Relaxed point defects in MoTeSe (P63mc)

Each is one defect in a periodic cell, named by the atoms that it adds and removes. Nearby atoms may have rearranged, and its site needn't be the most stable one. Unless it was free, the lattice is the bulk crystal's, which may come from another functional.

One Te vacancy (Mo18Se18Te17, charge -1, atomic moments summing to 0.9 μB), loosely relaxed in r2SCAN+rVV10:
53
Lattice="10.2663 0 0 5.1332 8.8909 0 0 0 13.5895" pbc="T T T"
Se 1.707 0.993 1.804
Se 5.135 0.99 1.801
Se 8.564 0.992 1.804
Se 3.421 3.948 1.801
Se 6.848 3.949 1.801
Se 10.269 3.944 1.804
Se 5.135 6.915 1.803
Se 8.557 6.915 1.801
Se 11.98 6.915 1.802
Mo 3.42 1.97 3.405
Mo 6.844 1.97 3.404
Mo 10.264 1.973 3.417
Mo 5.132 4.934 3.402
Mo 8.556 4.935 3.404
Mo 11.975 4.935 3.405
Mo 6.843 7.901 3.403
Mo 10.265 7.904 3.403
Mo 13.688 7.901 3.404
Te 1.715 0.985 5.266
Te 5.135 0.988 5.266
Te 8.553 0.984 5.267
Te 3.424 3.95 5.263
Te 6.846 3.949 5.262
Te 10.268 3.957 5.265
Te 5.135 6.912 5.26
Te 8.559 6.917 5.258
Te 11.979 6.917 5.261
Se 10.278 2.006 8.467
Se 3.39 1.941 8.599
Se 6.893 1.936 8.609
Se 5.144 4.93 8.583
Se 8.552 4.972 8.552
Se 11.989 4.962 8.562
Se 6.861 7.914 8.567
Se 10.268 7.904 8.612
Se 13.691 7.933 8.588
Mo 1.572 0.971 10.127
Mo 10.253 3.936 10.081
Mo 5.14 0.985 10.193
Mo 8.733 1.016 10.154
Mo 3.416 3.944 10.172
Mo 6.877 3.948 10.17
Mo 5.149 6.93 10.17
Mo 8.549 6.921 10.208
Mo 11.993 6.924 10.2
Te 3.312 1.956 12
Te 6.962 1.963 12.005
Te 5.137 4.923 12.012
Te 8.605 4.862 12.025
Te 11.936 4.869 12.01
Te 13.757 7.958 12.039
Te 10.275 7.913 12.052
Te 6.782 7.959 12.055

One Mo vacancy (Mo17Se18Te18, charge -4, atomic moments summing to 1.7 μB), relaxed in r2SCAN+rVV10:
53
Lattice="10.2663 0 0 5.1332 8.8909 0 0 0 13.5895" pbc="T T T"
Se 5.143 0.955 1.713
Se 6.801 3.954 1.682
Se 10.241 4.009 1.679
Se 8.592 6.912 1.684
Se 11.952 6.926 1.658
Se 1.681 0.977 1.83
Se 8.595 1.015 1.827
Se 3.364 3.912 1.755
Se 5.132 6.984 1.786
Mo 3.473 1.891 3.32
Mo 6.802 2 3.295
Mo 5.112 4.932 3.308
Mo 8.499 4.961 3.268
Mo 11.909 5.026 3.293
Mo 6.992 7.866 3.33
Mo 10.293 7.856 3.34
Mo 13.552 7.882 3.325
Te 10.23 3.82 5.035
Te 3.365 3.928 5.124
Te 6.823 3.957 5.149
Te 5.132 6.957 5.121
Te 5.177 0.967 5.201
Te 8.596 1.002 5.17
Te 8.599 6.844 5.208
Te 11.963 6.891 5.244
Te 1.796 0.904 5.267
Se 3.426 1.986 8.64
Se 6.85 1.986 8.643
Se 8.562 4.95 8.645
Se 11.979 4.948 8.639
Se 6.85 7.911 8.64
Se 13.691 7.92 8.637
Se 10.276 1.993 8.653
Se 5.137 4.953 8.652
Se 10.268 7.918 8.659
Mo 1.731 0.99 10.249
Mo 8.556 0.996 10.25
Mo 5.139 1.016 10.257
Mo 3.422 3.96 10.251
Mo 6.859 3.96 10.253
Mo 10.273 3.983 10.259
Mo 5.139 6.94 10.254
Mo 8.55 6.924 10.257
Mo 11.996 6.924 10.252
Te 3.42 1.983 12.131
Te 6.861 1.981 12.129
Te 10.276 1.987 12.111
Te 8.561 4.95 12.131
Te 5.138 4.955 12.11
Te 11.983 4.95 12.124
Te 6.849 7.921 12.13
Te 10.276 7.916 12.107
Te 13.693 7.926 12.126

One Mo vacancy (Mo17Se18Te18, charge -3, atomic moments summing to 2.5 μB), relaxed in r2SCAN+rVV10:
53
Lattice="10.2663 0 0 5.1332 8.8909 0 0 0 13.5895" pbc="T T T"
Se 5.178 0.955 1.694
Se 6.826 3.946 1.719
Se 8.607 6.904 1.703
Se 11.936 6.925 1.678
Se 1.734 0.938 1.785
Se 8.599 0.983 1.796
Se 3.335 3.909 1.775
Se 10.232 3.961 1.791
Se 5.138 6.932 1.754
Mo 3.493 1.863 3.306
Mo 6.801 1.989 3.326
Mo 5.114 4.923 3.315
Mo 8.505 4.969 3.315
Mo 11.884 5.047 3.327
Mo 6.963 7.831 3.312
Mo 13.599 7.867 3.293
Mo 10.295 7.898 3.353
Te 8.704 1.074 5.058
Te 3.347 3.912 5.115
Te 5.125 6.931 5.131
Te 1.721 0.917 5.174
Te 5.154 0.975 5.236
Te 6.82 3.96 5.178
Te 10.233 3.985 5.21
Te 8.588 6.886 5.226
Te 11.989 6.952 5.247
Se 3.421 1.982 8.639
Se 6.85 1.983 8.637
Se 10.272 1.987 8.645
Se 5.129 4.948 8.642
Se 8.557 4.947 8.639
Se 11.974 4.946 8.633
Se 6.844 7.908 8.638
Se 10.265 7.912 8.649
Se 13.691 7.916 8.637
Mo 1.722 0.992 10.247
Mo 5.139 1.007 10.248
Mo 8.559 0.998 10.246
Mo 3.418 3.958 10.246
Mo 6.85 3.961 10.245
Mo 10.27 3.973 10.249
Mo 5.135 6.93 10.247
Mo 8.551 6.922 10.249
Mo 11.989 6.921 10.244
Te 3.421 1.98 12.119
Te 6.855 1.983 12.112
Te 10.272 1.985 12.109
Te 5.129 4.946 12.104
Te 8.557 4.946 12.115
Te 11.976 4.946 12.116
Te 6.845 7.915 12.117
Te 10.272 7.911 12.098
Te 13.69 7.918 12.113

One Mo vacancy (Mo17Se18Te18, charge -5, atomic moments summing to 0.8 μB), loosely relaxed in r2SCAN+rVV10:
53
Lattice="10.2663 0 0 5.1332 8.8909 0 0 0 13.5895" pbc="T T T"
Se 5.122 0.957 1.698
Se 10.258 4.025 1.735
Se 11.955 6.946 1.692
Se 8.567 6.952 1.71
Se 1.685 0.985 1.841
Se 8.572 1 1.839
Se 3.378 3.913 1.778
Se 6.853 3.924 1.754
Se 5.119 6.944 1.779
Mo 6.766 1.906 3.329
Mo 5.126 4.929 3.335
Mo 8.555 5.032 3.307
Mo 11.943 5.041 3.321
Mo 6.914 7.855 3.348
Mo 3.486 1.886 3.35
Mo 10.267 7.9 3.368
Mo 13.59 7.852 3.358
Te 3.375 3.924 5.146
Te 6.867 3.932 5.148
Te 10.25 3.903 5.132
Te 8.578 0.979 5.19
Te 5.127 6.919 5.177
Te 8.565 6.897 5.238
Te 1.752 0.937 5.273
Te 5.14 0.963 5.262
Te 11.949 6.896 5.259
Se 3.428 1.986 8.612
Se 6.852 1.981 8.613
Se 10.278 1.993 8.63
Se 5.139 4.947 8.619
Se 8.565 4.95 8.606
Se 11.981 4.945 8.605
Se 6.847 7.905 8.608
Se 10.272 7.914 8.632
Se 13.692 7.918 8.606
Mo 1.738 0.982 10.221
Mo 5.138 1.017 10.23
Mo 8.556 0.996 10.222
Mo 3.421 3.958 10.225
Mo 6.867 3.957 10.223
Mo 10.271 3.994 10.23
Mo 5.14 6.933 10.224
Mo 8.547 6.919 10.227
Mo 12.001 6.912 10.225
Te 3.425 1.983 12.106
Te 6.863 1.978 12.108
Te 10.279 1.989 12.083
Te 5.147 4.947 12.086
Te 11.986 4.946 12.103
Te 8.558 4.953 12.106
Te 6.848 7.915 12.102
Te 10.281 7.911 12.085
Te 13.697 7.924 12.098

One interstitial Se atom (Mo18Se19Te18, charge -2), relaxed in r2SCAN+rVV10:
55
Lattice="10.2663 0 0 5.1332 8.8909 0 0 0 13.5895" pbc="T T T"
Se 0.006 0.005 0.098
Se 5.134 1.022 1.941
Se 6.825 3.95 1.938
Se 10.264 3.945 1.921
Se 3.442 3.954 1.94
Se 8.541 6.929 1.919
Se 11.984 6.928 1.922
Se 1.766 1.032 2.005
Se 8.51 1.02 1.997
Se 5.128 6.873 1.998
Mo 8.542 4.938 3.519
Mo 11.976 4.937 3.518
Mo 10.258 7.917 3.515
Mo 3.444 2.002 3.594
Mo 6.819 2.002 3.593
Mo 10.265 1.984 3.556
Mo 5.135 4.911 3.595
Mo 6.841 7.909 3.552
Mo 13.676 7.904 3.556
Te 1.712 0.995 5.404
Te 5.133 0.983 5.419
Te 8.554 0.996 5.403
Te 3.408 3.969 5.421
Te 6.856 3.965 5.423
Te 10.264 3.974 5.377
Te 5.132 6.924 5.4
Te 8.565 6.917 5.371
Te 11.951 6.91 5.374
Se 10.267 1.955 8.439
Se 8.501 4.905 8.401
Se 12.026 4.91 8.401
Se 6.835 7.9 8.443
Se 10.269 7.937 8.397
Se 13.699 7.901 8.437
Se 3.445 1.976 8.481
Se 6.828 1.972 8.476
Se 5.131 4.913 8.467
Mo 10.262 3.994 9.936
Mo 8.596 6.88 9.947
Mo 8.555 0.984 10.047
Mo 5.134 6.901 10.045
Mo 11.944 6.889 9.953
Mo 1.723 0.989 10.052
Mo 5.142 0.982 10.078
Mo 3.443 3.945 10.078
Mo 6.827 3.939 10.076
Te 3.414 1.957 11.939
Te 6.859 1.954 11.94
Te 10.263 2.058 11.857
Te 8.577 4.939 11.858
Te 11.946 4.94 11.858
Te 5.132 4.953 11.943
Te 6.918 7.846 11.855
Te 13.613 7.85 11.851
Te 10.264 7.857 11.868

One interstitial Se atom (Mo18Se19Te18, charge -1, atomic moments summing to 0.8 μB), relaxed in r2SCAN+rVV10:
55
Lattice="10.2663 0 0 5.1332 8.8909 0 0 0 13.5895" pbc="T T T"
Se 0.006 0.001 0.123
Se 5.149 1.076 1.938
Se 3.452 4.009 1.924
Se 6.84 4.008 1.919
Se 10.276 4.003 1.912
Se 8.561 6.989 1.908
Se 11.992 6.988 1.91
Se 1.798 1.115 2.009
Se 8.505 1.111 1.998
Se 5.142 6.987 1.973
Mo 8.553 4.999 3.507
Mo 11.991 4.996 3.506
Mo 6.871 7.986 3.537
Mo 10.271 7.968 3.511
Mo 13.676 7.985 3.538
Mo 10.278 2.046 3.552
Mo 3.47 2.069 3.588
Mo 6.821 2.07 3.586
Mo 5.148 4.982 3.552
Te 5.147 1.032 5.42
Te 1.734 1.062 5.401
Te 8.559 1.063 5.399
Te 3.432 4.044 5.403
Te 6.856 4.04 5.404
Te 10.276 4.031 5.365
Te 5.144 6.992 5.367
Te 8.573 6.974 5.363
Te 11.973 6.969 5.364
Se 8.519 4.836 8.419
Se 11.983 4.837 8.419
Se 6.833 7.832 8.442
Se 13.673 7.834 8.436
Se 10.253 7.885 8.407
Se 3.424 1.921 8.485
Se 6.822 1.918 8.478
Se 10.254 1.885 8.467
Se 5.12 4.855 8.479
Mo 10.248 3.908 9.994
Mo 5.121 6.845 10.043
Mo 8.588 6.814 9.962
Mo 11.922 6.821 9.964
Mo 1.722 0.909 10.063
Mo 5.13 0.936 10.08
Mo 8.527 0.908 10.057
Mo 3.415 3.888 10.084
Mo 6.83 3.878 10.084
Te 6.916 7.762 11.849
Te 13.584 7.765 11.836
Te 3.404 1.903 11.944
Te 6.842 1.899 11.946
Te 10.25 1.929 11.879
Te 5.119 4.89 11.939
Te 8.562 4.88 11.889
Te 11.937 4.882 11.887
Te 10.251 7.807 11.877

One interstitial Te atom (Mo18Se18Te19, charge -2), loosely relaxed in r2SCAN+rVV10:
55
Lattice="10.2663 0 0 5.1332 8.8909 0 0 0 13.5895" pbc="T T T"
Te 0.007 0.007 0.136
Se 5.133 1.025 1.975
Se 6.817 3.945 1.973
Se 10.261 3.936 1.952
Se 3.446 3.952 1.974
Se 8.532 6.929 1.95
Se 11.987 6.929 1.954
Se 1.783 1.041 2.081
Se 8.485 1.028 2.072
Se 5.123 6.845 2.072
Mo 8.539 4.934 3.549
Mo 11.975 4.932 3.546
Mo 10.253 7.916 3.544
Mo 3.457 2.011 3.642
Mo 6.802 2.01 3.643
Mo 10.262 1.989 3.609
Mo 5.133 4.892 3.647
Mo 6.844 7.902 3.604
Mo 13.667 7.898 3.61
Te 1.719 0.998 5.448
Te 8.544 0.998 5.448
Te 10.261 3.977 5.411
Te 5.129 6.914 5.447
Te 8.566 6.91 5.405
Te 11.941 6.904 5.408
Te 5.129 0.975 5.461
Te 3.399 3.969 5.464
Te 6.86 3.965 5.466
Se 3.46 1.984 8.444
Se 6.82 1.979 8.437
Se 10.271 1.969 8.391
Se 5.133 4.904 8.425
Se 8.494 4.903 8.363
Se 12.038 4.911 8.364
Se 6.848 7.895 8.398
Se 10.274 7.947 8.357
Se 13.689 7.897 8.392
Mo 10.264 4.018 9.883
Mo 8.62 6.873 9.898
Mo 11.925 6.882 9.908
Mo 1.737 0.998 9.993
Mo 8.545 0.995 9.986
Mo 3.45 3.948 10.049
Mo 6.824 3.939 10.045
Mo 5.137 6.887 9.983
Mo 5.147 0.982 10.05
Te 10.264 2.091 11.772
Te 8.582 4.943 11.822
Te 11.947 4.942 11.827
Te 6.942 7.832 11.77
Te 13.598 7.842 11.766
Te 10.265 7.858 11.843
Te 3.408 1.954 11.909
Te 6.872 1.952 11.911
Te 5.136 4.964 11.913

One interstitial Te atom (Mo18Se18Te19, charge -1, atomic moments summing to 0.8 μB), relaxed in r2SCAN+rVV10:
55
Lattice="10.2663 0 0 5.1332 8.8909 0 0 0 13.5895" pbc="T T T"
Te 0.009 0.003 0.157
Se 10.269 3.989 1.947
Se 8.549 6.981 1.941
Se 11.989 6.98 1.944
Se 5.142 1.072 1.977
Se 3.451 3.997 1.963
Se 6.827 3.994 1.958
Se 1.809 1.118 2.083
Se 8.479 1.113 2.069
Se 5.134 6.939 2.055
Mo 8.542 4.988 3.54
Mo 11.986 4.984 3.539
Mo 10.263 7.959 3.543
Mo 10.271 2.044 3.606
Mo 3.476 2.068 3.642
Mo 6.802 2.068 3.64
Mo 5.142 4.95 3.609
Mo 6.871 7.972 3.59
Mo 13.659 7.972 3.591
Te 1.732 1.053 5.447
Te 8.548 1.054 5.445
Te 10.268 4.029 5.4
Te 5.137 6.977 5.41
Te 8.571 6.958 5.399
Te 11.958 6.953 5.399
Te 5.139 1.015 5.465
Te 3.42 4.033 5.454
Te 6.855 4.029 5.455
Se 3.444 1.939 8.446
Se 6.82 1.934 8.437
Se 10.261 1.902 8.422
Se 8.516 4.844 8.373
Se 11.999 4.847 8.373
Se 5.126 4.855 8.441
Se 6.846 7.837 8.394
Se 13.672 7.84 8.389
Se 10.262 7.902 8.363
Mo 10.255 3.942 9.937
Mo 8.611 6.815 9.907
Mo 11.912 6.823 9.913
Mo 1.743 0.923 10.005
Mo 5.139 0.945 10.048
Mo 8.52 0.921 10
Mo 5.127 6.845 9.986
Mo 3.424 3.9 10.052
Mo 6.834 3.887 10.052
Te 10.258 1.979 11.781
Te 8.572 4.892 11.849
Te 6.944 7.761 11.77
Te 10.256 7.813 11.842
Te 13.574 7.766 11.76
Te 3.406 1.909 11.91
Te 6.856 1.905 11.914
Te 5.127 4.908 11.906
Te 11.941 4.894 11.851

One interstitial Mo atom (Mo19Se18Te18, charge +4, atomic moments summing to 1.9 μB), loosely relaxed in r2SCAN+rVV10:
55
Lattice="10.2663 0 0 5.1332 8.8909 0 0 0 13.5895" pbc="T T T"
Mo 15.376 8.869 0.326
Se 3.432 3.953 1.85
Se 6.854 3.954 1.833
Se 10.279 3.969 1.843
Se 8.579 6.914 1.844
Se 11.984 6.917 1.844
Se 1.752 1.011 1.855
Se 5.143 0.994 1.852
Se 8.534 1.013 1.882
Se 5.145 6.88 1.887
Mo 3.448 1.99 3.448
Mo 6.823 2.004 3.447
Mo 5.149 4.899 3.445
Mo 8.555 4.935 3.446
Mo 10.279 2.003 3.457
Mo 11.986 4.943 3.45
Mo 6.875 7.895 3.457
Mo 10.277 7.905 3.451
Mo 13.671 7.89 3.469
Te 1.73 0.997 5.303
Te 5.144 0.998 5.313
Te 8.56 1.004 5.301
Te 3.435 3.954 5.313
Te 6.854 3.955 5.318
Te 10.277 3.963 5.307
Te 5.149 6.907 5.301
Te 8.571 6.916 5.307
Te 11.986 6.918 5.318
Se 3.423 1.978 8.525
Se 6.817 1.979 8.524
Se 10.254 1.991 8.526
Se 5.12 4.915 8.525
Se 8.551 4.938 8.54
Se 11.95 4.934 8.539
Se 6.85 7.886 8.528
Se 10.248 7.881 8.538
Se 13.658 7.888 8.529
Mo 1.717 0.998 10.087
Mo 5.128 0.978 10.115
Mo 8.533 1.005 10.084
Mo 3.409 3.956 10.117
Mo 6.844 3.955 10.122
Mo 10.253 3.971 10.135
Mo 5.13 6.891 10.083
Mo 8.564 6.898 10.134
Mo 11.947 6.898 10.128
Te 10.257 1.963 11.936
Te 6.828 7.905 11.932
Te 13.684 7.905 11.912
Te 3.417 1.974 11.977
Te 6.83 1.974 11.981
Te 5.122 4.932 11.981
Te 8.54 4.934 12.017
Te 11.968 4.934 12.005
Te 10.258 7.899 12.002

One interstitial Mo atom (Mo19Se18Te18, charge +2), relaxed in r2SCAN+rVV10:
55
Lattice="10.2663 0 0 5.1332 8.8909 0 0 0 13.5895" pbc="T T T"
Se 10.265 4.11 1.698
Se 8.688 6.834 1.694
Se 11.859 6.843 1.678
Se 1.743 1.009 1.825
Se 8.516 1.011 1.818
Se 6.859 3.963 1.823
Se 5.134 6.865 1.82
Se 5.141 0.97 1.859
Se 3.412 3.968 1.854
Mo 3.458 2 3.422
Mo 6.813 2.016 3.43
Mo 10.258 2.418 3.435
Mo 5.148 4.89 3.435
Mo 7.225 7.666 3.435
Mo 13.288 7.663 3.44
Mo 15.383 8.874 3.419
Mo 8.582 4.955 3.453
Mo 11.922 4.983 3.454
Mo 10.276 7.817 3.451
Te 1.745 1.007 5.267
Te 5.137 0.978 5.283
Te 8.526 1.018 5.284
Te 3.418 3.955 5.296
Te 6.854 3.956 5.329
Te 5.143 6.874 5.292
Te 10.264 4.046 5.46
Te 8.634 6.862 5.463
Te 11.905 6.869 5.48
Se 3.422 1.976 8.569
Se 6.842 1.975 8.571
Se 10.265 1.972 8.575
Se 5.131 4.939 8.57
Se 8.549 4.937 8.584
Se 11.982 4.937 8.582
Se 6.84 7.907 8.573
Se 10.266 7.911 8.582
Se 13.69 7.907 8.576
Mo 1.715 0.993 10.173
Mo 5.135 0.998 10.172
Mo 8.556 0.995 10.175
Mo 3.43 3.951 10.171
Mo 6.84 3.951 10.171
Mo 10.269 3.951 10.172
Mo 5.137 6.917 10.172
Mo 8.554 6.922 10.171
Mo 11.983 6.922 10.172
Te 3.423 1.977 12.031
Te 6.841 1.977 12.032
Te 10.267 1.975 12.029
Te 5.132 4.939 12.029
Te 8.55 4.937 12.017
Te 11.981 4.937 12.017
Te 6.843 7.904 12.027
Te 10.266 7.907 12.019
Te 13.69 7.904 12.026

One interstitial Mo atom (Mo19Se18Te18, charge +3, atomic moments summing to 2.8 μB), relaxed in r2SCAN+rVV10:
55
Lattice="10.2663 0 0 5.1332 8.8909 0 0 0 13.5895" pbc="T T T"
Mo 10.262 0 0.343
Se 1.76 1.013 1.842
Se 5.137 0.995 1.826
Se 3.429 3.953 1.822
Se 6.848 3.954 1.803
Se 10.272 3.967 1.812
Se 8.572 6.912 1.813
Se 11.971 6.912 1.816
Se 8.51 1.007 1.853
Se 5.13 6.869 1.854
Mo 3.447 1.992 3.423
Mo 6.815 2.005 3.42
Mo 10.269 1.996 3.421
Mo 5.144 4.896 3.42
Mo 8.548 4.933 3.414
Mo 11.98 4.939 3.42
Mo 6.865 7.891 3.423
Mo 10.269 7.902 3.422
Mo 13.662 7.886 3.433
Te 1.719 0.993 5.276
Te 5.139 0.994 5.293
Te 8.553 0.997 5.275
Te 3.429 3.954 5.294
Te 6.851 3.954 5.299
Te 10.268 3.954 5.278
Te 5.14 6.907 5.275
Te 8.559 6.913 5.281
Te 11.976 6.913 5.294
Se 3.431 1.981 8.537
Se 6.825 1.983 8.54
Se 10.262 1.997 8.544
Se 5.128 4.919 8.542
Se 6.859 7.889 8.546
Se 13.667 7.891 8.548
Se 8.564 4.945 8.557
Se 11.955 4.942 8.558
Se 10.257 7.881 8.557
Mo 1.724 0.998 10.122
Mo 5.131 0.978 10.15
Mo 8.539 1.003 10.121
Mo 5.135 6.895 10.122
Mo 3.412 3.957 10.151
Mo 6.853 3.959 10.156
Mo 10.259 3.972 10.172
Mo 8.568 6.9 10.171
Mo 11.96 6.905 10.167
Te 3.421 1.974 12
Te 6.834 1.974 12.003
Te 10.263 1.958 11.961
Te 5.127 4.93 12.004
Te 8.544 4.933 12.044
Te 11.975 4.936 12.03
Te 6.828 7.909 11.961
Te 10.264 7.902 12.027
Te 13.699 7.91 11.953

One interstitial Mo atom (Mo19Se18Te18, charge +1, atomic moments summing to 0.9 μB), relaxed in r2SCAN+rVV10:
55
Lattice="10.2663 0 0 5.1332 8.8909 0 0 0 13.5895" pbc="T T T"
Se 10.273 4.107 1.684
Se 8.693 6.842 1.682
Se 11.848 6.837 1.676
Se 1.74 1.01 1.822
Se 5.14 0.966 1.843
Se 8.518 1.018 1.812
Se 3.406 3.972 1.842
Se 6.878 3.975 1.828
Se 5.135 6.863 1.813
Mo 3.461 2.003 3.411
Mo 6.812 2.017 3.417
Mo 10.25 2.412 3.419
Mo 5.149 4.889 3.422
Mo 8.629 4.979 3.445
Mo 11.906 4.975 3.445
Mo 7.219 7.66 3.421
Mo 13.275 7.657 3.437
Mo 10.265 7.815 3.443
Mo 15.371 8.866 3.411
Te 1.742 1.003 5.238
Te 5.135 0.994 5.28
Te 8.521 1.015 5.264
Te 3.428 3.95 5.293
Te 6.861 3.96 5.306
Te 5.141 6.872 5.27
Te 10.267 4.037 5.449
Te 8.634 6.87 5.451
Te 11.889 6.861 5.472
Se 3.421 1.974 8.58
Se 6.843 1.975 8.582
Se 10.266 1.972 8.585
Se 5.133 4.938 8.581
Se 8.549 4.937 8.593
Se 11.983 4.936 8.592
Se 6.841 7.906 8.584
Se 10.266 7.912 8.593
Se 13.692 7.907 8.585
Mo 1.715 0.992 10.186
Mo 5.135 0.999 10.184
Mo 8.556 0.994 10.187
Mo 3.431 3.95 10.184
Mo 6.841 3.951 10.183
Mo 10.27 3.951 10.182
Mo 5.137 6.916 10.183
Mo 8.555 6.921 10.183
Mo 11.984 6.921 10.182
Te 3.423 1.976 12.045
Te 6.841 1.977 12.045
Te 10.266 1.976 12.04
Te 5.133 4.939 12.041
Te 8.551 4.937 12.028
Te 11.982 4.938 12.028
Te 6.843 7.903 12.038
Te 10.267 7.908 12.029
Te 13.69 7.903 12.037

Se in place of one Mo atom (Mo17Se19Te18, charge +2, atomic moments summing to 1.7 μB), relaxed in r2SCAN+rVV10:
54
Lattice="10.2663 0 0 5.1332 8.8909 0 0 0 13.5895" pbc="T T T"
Se 1.889 0.764 1.68
Se 10.155 4.232 1.684
Se 5.142 0.961 1.8
Se 6.835 3.921 1.847
Se 3.421 3.953 1.793
Se 11.957 6.946 1.809
Se 8.616 6.96 1.76
Se 5.097 6.919 1.85
Se 8.585 1.007 2.13
Se 11.012 2.413 3.217
Mo 3.467 1.942 3.399
Mo 5.116 4.924 3.422
Mo 11.962 4.988 3.396
Mo 8.486 5.061 3.404
Mo 6.909 7.784 3.401
Mo 6.726 1.942 3.47
Mo 13.604 7.82 3.478
Mo 10.265 7.912 3.468
Te 1.706 0.866 5.251
Te 3.382 3.931 5.273
Te 6.822 3.948 5.285
Te 10.15 4.01 5.255
Te 5.119 6.891 5.286
Te 8.563 6.927 5.35
Te 8.425 0.909 5.39
Te 5.082 0.983 5.379
Te 11.939 6.868 5.369
Se 3.403 1.968 8.559
Se 6.843 1.965 8.562
Se 10.255 1.966 8.562
Se 5.123 4.931 8.559
Se 8.55 4.927 8.562
Se 11.962 4.924 8.558
Se 6.831 7.9 8.561
Se 10.256 7.896 8.564
Se 13.68 7.905 8.559
Mo 5.129 0.989 10.144
Mo 3.416 3.948 10.144
Mo 6.84 3.946 10.146
Mo 5.126 6.913 10.146
Mo 8.548 6.912 10.144
Mo 11.977 6.912 10.142
Mo 1.702 0.988 10.155
Mo 8.55 0.985 10.155
Mo 10.263 3.943 10.155
Te 3.418 1.973 12.006
Te 6.838 1.967 12.017
Te 10.256 1.968 12.022
Te 5.126 4.933 12.008
Te 8.541 4.934 12.003
Te 11.975 4.935 12.005
Te 6.834 7.891 12.004
Te 10.262 7.898 12
Te 13.679 7.898 12.014

Se in place of one Mo atom (Mo17Se19Te18, charge -2), relaxed in r2SCAN+rVV10:
54
Lattice="10.2663 0 0 5.1332 8.8909 0 0 0 13.5895" pbc="T T T"
Se 1.981 0.96 1.64
Se 5.164 0.966 1.684
Se 8.33 0.96 1.657
Se 11.946 6.926 1.738
Se 3.387 3.955 1.792
Se 6.817 3.98 1.765
Se 10.248 3.995 1.79
Se 5.124 6.937 1.772
Se 8.585 6.911 1.773
Se 10.296 1.085 3.26
Mo 8.532 4.965 3.347
Mo 3.569 1.933 3.354
Mo 6.72 1.993 3.352
Mo 5.109 4.965 3.357
Mo 11.929 5.01 3.356
Mo 6.92 7.932 3.35
Mo 10.287 7.93 3.386
Mo 13.589 7.896 3.365
Te 3.383 3.964 5.185
Te 6.826 3.991 5.204
Te 5.133 6.944 5.206
Te 8.567 6.891 5.218
Te 1.847 0.985 5.288
Te 5.163 0.978 5.301
Te 8.458 1.003 5.287
Te 10.239 4.002 5.267
Te 11.956 6.905 5.266
Se 3.425 1.979 8.626
Se 6.85 1.981 8.628
Se 10.272 1.98 8.628
Se 5.131 4.941 8.613
Se 8.562 4.938 8.622
Se 11.974 4.938 8.622
Se 6.848 7.902 8.623
Se 10.267 7.903 8.623
Se 13.69 7.907 8.62
Mo 1.719 0.99 10.23
Mo 5.139 0.991 10.227
Mo 8.566 0.991 10.228
Mo 3.426 3.961 10.227
Mo 6.846 3.965 10.224
Mo 10.27 3.958 10.236
Mo 5.137 6.912 10.22
Mo 8.561 6.913 10.228
Mo 11.983 6.917 10.225
Te 3.43 1.98 12.084
Te 6.85 1.985 12.08
Te 10.272 1.974 12.094
Te 5.135 4.945 12.092
Te 8.555 4.935 12.099
Te 11.976 4.94 12.096
Te 6.843 7.893 12.081
Te 10.27 7.9 12.083
Te 13.695 7.899 12.081

Se in place of one Mo atom (Mo17Se19Te18, charge +1, atomic moments summing to 0.8 μB), relaxed in r2SCAN+rVV10:
54
Lattice="10.2663 0 0 5.1332 8.8909 0 0 0 13.5895" pbc="T T T"
Se 1.88 0.754 1.667
Se 10.148 4.227 1.67
Se 5.14 0.955 1.779
Se 3.401 3.942 1.785
Se 6.826 3.92 1.829
Se 5.094 6.908 1.827
Se 8.606 6.95 1.753
Se 11.953 6.942 1.787
Se 8.581 1 2.096
Se 11.019 2.418 3.215
Mo 3.457 1.914 3.382
Mo 6.731 1.941 3.446
Mo 5.104 4.915 3.4
Mo 8.487 5.045 3.385
Mo 11.936 4.998 3.384
Mo 6.898 7.787 3.382
Mo 13.609 7.82 3.448
Mo 10.265 7.907 3.445
Te 1.703 0.855 5.24
Te 3.373 3.924 5.248
Te 10.147 4.016 5.246
Te 8.431 0.914 5.349
Te 6.812 3.946 5.261
Te 5.114 6.882 5.261
Te 8.562 6.922 5.326
Te 5.077 0.977 5.357
Te 11.939 6.874 5.351
Se 3.41 1.974 8.574
Se 6.847 1.972 8.576
Se 10.262 1.973 8.577
Se 5.128 4.936 8.573
Se 8.554 4.931 8.577
Se 11.968 4.93 8.575
Se 6.837 7.906 8.575
Se 10.264 7.904 8.576
Se 13.686 7.908 8.574
Mo 1.708 0.992 10.18
Mo 5.135 0.994 10.17
Mo 8.556 0.99 10.176
Mo 6.843 3.948 10.172
Mo 10.267 3.947 10.18
Mo 3.421 3.952 10.17
Mo 5.131 6.916 10.171
Mo 8.555 6.917 10.167
Mo 11.981 6.918 10.167
Te 3.423 1.977 12.026
Te 6.844 1.971 12.036
Te 10.26 1.972 12.042
Te 5.13 4.936 12.029
Te 8.545 4.938 12.021
Te 11.979 4.94 12.024
Te 6.839 7.893 12.022
Te 10.266 7.902 12.02
Te 13.684 7.904 12.033
